Relaxed crystal structures

ZnNi2GeO5 (P63/mmc), relaxed in r2SCAN+U:
{"group": "P6_3/mmc", "cell": {"a": 3.153, "c": 20.689}, "sites": [["Zn", "2a", 0, 0, 0], ["Ni", "4f", "1/3", "2/3", 0.1131], ["Ge", "2b", 0, 0, 0.25], ["O", "2c", "1/3", "2/3", 0.25], ["O", "4e", 0, 0, 0.1633], ["O", "4f", "1/3", "2/3", 0.5572]]}

ZnNi2GeO5 (R-3m), relaxed in r2SCAN+U:
{"group": "R-3m", "cell": {"a": 5.903, "c": 71.591}, "sites": [["Ni", "3a", 0, 0, 0], ["Ge", "6c", 0, 0, 0.3244], ["Ni", "18h", 0.4973, 0.5027, 0.3008], ["Ge", "6c", 0, 0, 0.4001], ["Zn", "18h", 0.5001, 0.4999, 0.4001], ["Ni", "18h", 0.4971, 0.5029, 0.101], ["Zn", "6c", 0, 0, 0.1998], ["Ge", "6c", 0, 0, 0.1249], ["Ge", "6c", 0, 0, 0.4758], ["Ni", "9d", 0.5, 0, 0.5], ["O", "6c", 0, 0, 0.3492], ["O", "18h", 0.499, 0.501, 0.35], ["O", "6c", 0, 0, 0.0492], ["O", "18h", 0.4837, 0.5163, 0.0513], ["O", "6c", 0, 0, 0.7511], ["O", "18h", 0.5165, 0.4835, 0.7489], ["O", "6c", 0, 0, 0.451], ["O", "18h", 0.5021, 0.4979, 0.4501], ["O", "6c", 0, 0, 0.1499], ["O", "18h", 0.4989, 0.5011, 0.1504]]}

ZnNi2GeO5 (Imma), relaxed in r2SCAN+U:
{"group": "Imma", "cell": {"a": 29.251, "b": 5.881, "c": 8.37}, "sites": [["Zn", "4a", 0, 0, 0], ["Zn", "4e", 0, 0.25, 0.3903], ["Zn", "8i", 0.1005, 0.25, 0.1167], ["Ge", "8i", 0.0502, 0.25, 0.7489], ["Ge", "8i", 0.1506, 0.25, 0.757], ["Ni", "8f", 0.3997, 0, 0], ["Ni", "8f", 0.2, 0, 0], ["Ni", "8f", 0.3011, 0, 0], ["Ni", "4c", 0.25, 0.25, 0.25], ["Ni", "4d", 0.25, 0.25, 0.75], ["O", "8h", 0, 0.0311, 0.7464], ["O", "8i", 0.0481, 0.25, 0.9705], ["O", "8i", 0.0538, 0.25, 0.5266], ["O", "16j", 0.0998, 0.0306, 0.7473], ["O", "8i", 0.1534, 0.25, 0.976], ["O", "8i", 0.1501, 0.25, 0.5321], ["O", "16j", 0.1981, 0.0205, 0.7499], ["O", "8i", 0.251, 0.25, 0.0074]]}

ZnNi2GeO5 (C2), relaxed in r2SCAN+U:
{"group": "C2", "cell": {"a": 10.184, "b": 5.903, "c": 24.01, "beta": 97.76}, "sites": [["Ge", "2a", 0, 0, 0], ["Zn", "4c", 0.671, 0.0099, 0.0266], ["Ge", "4c", 0.9458, 0.2618, 0.0984], ["Ni", "4c", 0.9463, 0.751, 0.0991], ["Ni", "4c", 0.7025, 0.5073, 0.0994], ["Ni", "4c", 0.4011, -0.0047, 0.1997], ["Ni", "4c", 0.4009, 0.4952, 0.1998], ["Zn", "4c", 0.6503, 0.2464, 0.1998], ["Ni", "4c", 0.6508, 0.7454, 0.1995], ["Ge", "4c", 0.3548, 0.2282, 0.3008], ["Ni", "4c", 0.3556, 0.7387, 0.2999], ["Ni", "4c", 0.1002, 0.4829, 0.3002], ["Zn", "4c", 0.1276, -0.0248, 0.3752], ["Ge", "4c", 0.7997, -0.014, 0.3997], ["Zn", "4c", 0.4805, -0.0131, 0.4238], ["Ge", "2b", 0, -0.0161, 0.5], ["Ni", "4c", 0.7498, 0.2325, 0.4997], ["O", "4c", 0.3576, -0.0118, 0.0561], ["O", "4c", 0.3672, 0.5227, 0.0502], ["O", "4c", 0.59, 0.2895, 0.0475], ["O", "4c", 0.5822, 0.733, 0.0509], ["O", "4c", 0.0427, 0.017, 0.1464], ["O", "4c", 0.0432, 0.4833, 0.1467], ["O", "4c", 0.3047, 0.2396, 0.152], ["O", "4c", 0.3102, 0.7509, 0.147], ["O", "4c", 0.7585, -0.0282, 0.2532], ["O", "4c", 0.7585, 0.5072, 0.2523], ["O", "4c", -0.0024, 0.2514, 0.2473], ["O", "4c", -0.0081, 0.7393, 0.2524], ["O", "4c", 0.4442, 0.0014, 0.3424], ["O", "4c", 0.4325, 0.4681, 0.3487], ["O", "4c", 0.7156, 0.2039, 0.3524], ["O", "4c", 0.7197, 0.7519, 0.3497], ["O", "4c", 0.1398, -0.0161, 0.4575], ["O", "4c", 0.1707, 0.479, 0.4471], ["O", "4c", 0.4, 0.2675, 0.4507], ["O", "4c", 0.4016, 0.7005, 0.4498]]}

ZnNi2GeO5 (C2), relaxed in r2SCAN+U:
{"group": "C2", "cell": {"a": 10.183, "b": 5.916, "c": 24.34, "beta": 98.04}, "sites": [["Ni", "2a", 0, -0.0089, 0], ["Zn", "4c", 0.6796, -0.0131, 0.0268], ["Ni", "4c", 0.9502, 0.2472, 0.0989], ["Ge", "4c", 0.9499, 0.75, 0.0996], ["Ge", "4c", 0.699, 0.4998, 0.0993], ["Zn", "4c", 0.7217, 0.0147, 0.1787], ["Ge", "4c", 0.4011, -0.0012, 0.2028], ["Zn", "4c", 0.0763, -0.0027, 0.2272], ["Ni", "4c", 0.3491, 0.2538, 0.2986], ["Ni", "4c", 0.3495, 0.7468, 0.2986], ["Ni", "4c", 0.102, 0.4997, 0.2983], ["Ge", "4c", 0.8001, 0.0002, 0.3995], ["Zn", "4c", 0.8012, 0.5001, 0.3995], ["Ni", "4c", 0.0501, 0.2506, 0.3996], ["Ni", "4c", 0.0501, 0.7495, 0.3995], ["Ni", "2b", 0, 0, 0.5], ["Ni", "4c", 0.75, 0.2501, 0.5], ["O", "4c", 0.348, 0.011, 0.0561], ["O", "4c", 0.3674, 0.4755, 0.0548], ["O", "4c", 0.5982, 0.2596, 0.0567], ["O", "4c", 0.6041, 0.7122, 0.0536], ["O", "4c", 0.052, -0.0164, 0.1403], ["O", "4c", 0.0263, 0.5179, 0.1461], ["O", "4c", 0.3045, 0.2277, 0.1439], ["O", "4c", 0.3006, 0.7933, 0.1462], ["O", "4c", 0.7529, 0.0008, 0.255], ["O", "4c", 0.7665, 0.502, 0.245], ["O", "4c", 0.99, 0.2751, 0.2431], ["O", "4c", 0.9884, 0.7233, 0.2444], ["O", "4c", 0.451, -0.0005, 0.3484], ["O", "4c", 0.4381, 0.5003, 0.3542], ["O", "4c", 0.7083, 0.2267, 0.3538], ["O", "4c", 0.7082, 0.7736, 0.3539], ["O", "4c", 0.1498, 0, 0.4502], ["O", "4c", 0.1635, 0.5002, 0.4451], ["O", "4c", 0.3915, 0.2746, 0.4453], ["O", "4c", 0.3914, 0.7255, 0.4453]]}

ZnNi2GeO5 (Cmcm), relaxed in r2SCAN+U:
{"group": "Cmcm", "cell": {"a": 29.144, "b": 8.379, "c": 5.889}, "sites": [["Zn", "4a", 0, 0, 0], ["Zn", "4c", 0, 0.3901, 0.25], ["Zn", "8g", 0.1006, 0.1169, 0.25], ["Ge", "8g", 0.0504, 0.7489, 0.25], ["Ge", "8g", 0.1512, 0.7569, 0.25], ["Ni", "8e", 0.3995, 0, 0], ["Ni", "8e", 0.2002, 0, 0], ["Ni", "8e", 0.3008, 0, 0], ["Ni", "8g", 0.2468, 0.2493, 0.25], ["O", "8f", 0, 0.7464, 0.0312], ["O", "8g", 0.0482, 0.9703, 0.25], ["O", "8g", 0.0539, 0.5267, 0.25], ["O", "16h", 0.1002, 0.7472, 0.0306], ["O", "8g", 0.1536, 0.9759, 0.25], ["O", "8g", 0.1504, 0.5322, 0.25], ["O", "16h", 0.1991, 0.7499, 0.0235], ["O", "8g", 0.251, -0.0006, 0.25]]}

ZnNi2GeO5 (P21/m), relaxed in r2SCAN+U:
{"group": "P2_1/m", "cell": {"a": 15.158, "b": 5.888, "c": 8.37, "beta": 106.02}, "sites": [["Ni", "2a", 0, 0, 0], ["Zn", "2e", 0, 0.25, 0.3874], ["Zn", "2e", 0.2005, 0.25, 0.217], ["Zn", "2e", 0.7998, 0.25, 0.0168], ["Ge", "2e", 0.1005, 0.25, 0.8009], ["Ge", "2e", 0.8995, 0.25, 0.7004], ["Ge", "2e", 0.3019, 0.25, 0.9078], ["Ge", "2e", 0.698, 0.25, 0.606], ["Ni", "4f", 0.8, 0, 0.4001], ["Ni", "4f", 0.4, -0.0008, 0.1991], ["Ni", "4f", 0.6024, 0.0008, 0.3006], ["Zn", "2e", 0.4889, 0.25, 0.4937], ["Ni", "2e", 0.506, 0.25, 0.0021], ["O", "4f", 0.0001, 0.03, 0.7511], ["O", "2e", 0.095, 0.25, 0.0195], ["O", "2e", 0.9051, 0.25, 0.9246], ["O", "2e", 0.1065, 0.25, 0.581], ["O", "2e", 0.8935, 0.25, 0.4745], ["O", "4f", 0.1998, 0.0308, 0.8474], ["O", "4f", 0.8004, 0.0308, 0.6478], ["O", "2e", 0.3069, 0.25, 0.1294], ["O", "2e", 0.6934, 0.25, 0.8231], ["O", "2e", 0.3001, 0.25, 0.682], ["O", "2e", 0.7001, 0.25, 0.382], ["O", "4f", 0.3975, 0.0233, 0.9484], ["O", "4f", 0.6036, 0.0222, 0.5518], ["O", "2e", 0.5021, 0.25, 0.2486], ["O", "2e", 0.498, 0.25, 0.75]]}

ZnNi2GeO5 (C2/m), relaxed in r2SCAN+U:
{"group": "C2/m", "cell": {"a": 10.198, "b": 5.905, "c": 24.137, "beta": 98.14}, "sites": [["Zn", "2a", 0, 0, 0], ["Ge", "4i", 0.6757, 0, 0.0274], ["Ni", "8j", 0.948, 0.2546, 0.0978], ["Ni", "4i", 0.702, 0.5, 0.0975], ["Ge", "4i", 0.3998, 0, 0.1997], ["Zn", "4i", 0.3998, 0.5, 0.1997], ["Ni", "8j", 0.6498, 0.2501, 0.1996], ["Ni", "8j", 0.3514, 0.2457, 0.3015], ["Ni", "4i", 0.0975, 0.5, 0.3018], ["Ge", "4i", 0.1242, 0, 0.3733], ["Zn", "4i", 0.7995, 0, 0.3989], ["Ge", "4i", 0.4749, 0, 0.4258], ["Zn", "2c", 0, 0, 0.5], ["Zn", "4f", 0.75, 0.25, 0.5], ["O", "4i", 0.3493, 0, 0.0473], ["O", "4i", 0.3491, 0.5, 0.0509], ["O", "8j", 0.6008, 0.2477, 0.0507], ["O", "4i", 0.0502, 0, 0.148], ["O", "4i", 0.0363, 0.5, 0.1539], ["O", "8j", 0.3083, 0.2255, 0.1536], ["O", "4i", 0.7492, 0, 0.2514], ["O", "4i", 0.7633, 0.5, 0.2454], ["O", "8j", 0.9913, 0.2746, 0.2457], ["O", "4i", 0.4498, 0, 0.3514], ["O", "4i", 0.451, 0.5, 0.3487], ["O", "8j", 0.6986, 0.2531, 0.349], ["O", "4i", 0.1492, 0, 0.4481], ["O", "4i", 0.1484, 0.5, 0.4497], ["O", "8j", 0.4005, 0.2478, 0.4497]]}

MgNi2GeO5 (C2/m), relaxed in r2SCAN+U:
{"group": "C2/m", "cell": {"a": 10.161, "b": 5.875, "c": 24.069, "beta": 98.08}, "sites": [["Mg", "2a", 0, 0, 0], ["Ge", "4i", 0.6757, 0, 0.0276], ["Ni", "8j", 0.9479, 0.2545, 0.0979], ["Ni", "4i", 0.7019, 0.5, 0.0983], ["Ge", "4i", 0.4, 0, 0.2002], ["Mg", "4i", 0.4001, 0.5, 0.2002], ["Ni", "8j", 0.65, 0.2501, 0.2002], ["Ni", "8j", 0.3522, 0.2455, 0.3024], ["Ni", "4i", 0.0982, 0.5, 0.302], ["Ge", "4i", 0.125, 0, 0.3747], ["Mg", "4i", 0.7995, 0, 0.3988], ["Ge", "4i", 0.4757, 0, 0.4271], ["Mg", "2c", 0, 0, 0.5], ["Mg", "4f", 0.75, 0.25, 0.5], ["O", "4i", 0.3491, 0, 0.0474], ["O", "4i", 0.3498, 0.5, 0.0503], ["O", "8j", 0.6002, 0.2494, 0.0502], ["O", "4i", 0.0491, 0, 0.1489], ["O", "4i", 0.0367, 0.5, 0.1542], ["O", "8j", 0.3088, 0.228, 0.1542], ["O", "4i", 0.7511, 0, 0.2516], ["O", "4i", 0.7635, 0.5, 0.2462], ["O", "8j", 0.9913, 0.2722, 0.2461], ["O", "4i", 0.4509, 0, 0.3524], ["O", "4i", 0.4513, 0.5, 0.3503], ["O", "8j", 0.6996, 0.2519, 0.3504], ["O", "4i", 0.1499, 0, 0.4497], ["O", "4i", 0.1501, 0.5, 0.4504], ["O", "8j", 0.4002, 0.2499, 0.4504]]}

MgNi2GeO5 (Imma), relaxed in r2SCAN+U:
{"group": "Imma", "cell": {"a": 5.901, "b": 29.119, "c": 8.378}, "sites": [["Mg", "4a", 0, 0, 0], ["Mg", "4e", 0, 0.25, 0.8646], ["Mg", "8h", 0, 0.1492, 0.1306], ["Ni", "4b", 0, 0, 0.5], ["Ni", "4c", 0.25, 0.25, 0.25], ["Ni", "8g", 0.25, 0.0504, 0.25], ["Ni", "8g", 0.25, 0.5513, 0.25], ["Ni", "8g", 0.25, 0.6504, 0.25], ["Ge", "8h", 0, 0.0994, 0.494], ["Ge", "8h", 0, 0.1999, 0.4989], ["O", "8h", 0, 0.0008, 0.7563], ["O", "8h", 0, 0.0971, 0.2756], ["O", "8h", 0, 0.1001, 0.7187], ["O", "8h", 0, 0.1973, 0.7215], ["O", "8h", 0, 0.202, 0.278], ["O", "8i", 0.2203, 0.25, 0.4988], ["O", "16j", 0.219, 0.1503, 0.5027], ["O", "16j", 0.2305, 0.052, 0.5003]]}

ZnNi2GeO5 (C2/c), relaxed in r2SCAN+U:
{"group": "C2/c", "cell": {"a": 5.12, "b": 14.824, "c": 9.705, "beta": 99.28}, "sites": [["Zn", "8f", 0.0163, 0.2474, 0.4212], ["Ni", "4e", 0, 0.447, 0.25], ["Ni", "4e", 0, 0.6497, 0.25], ["Ni", "8f", 0.2458, 0.4519, 1.0003], ["Ge", "4e", 0, 0.0515, 0.25], ["Ge", "4e", 0, 0.8438, 0.25], ["O", "8f", 0.1077, 0.046, 0.6392], ["O", "8f", 0.117, 0.2427, 0.6322], ["O", "8f", 0.1373, 0.1332, 0.1376], ["O", "8f", 0.148, 0.455, 0.6362], ["O", "8f", 0.173, 0.3562, 0.1382]]}
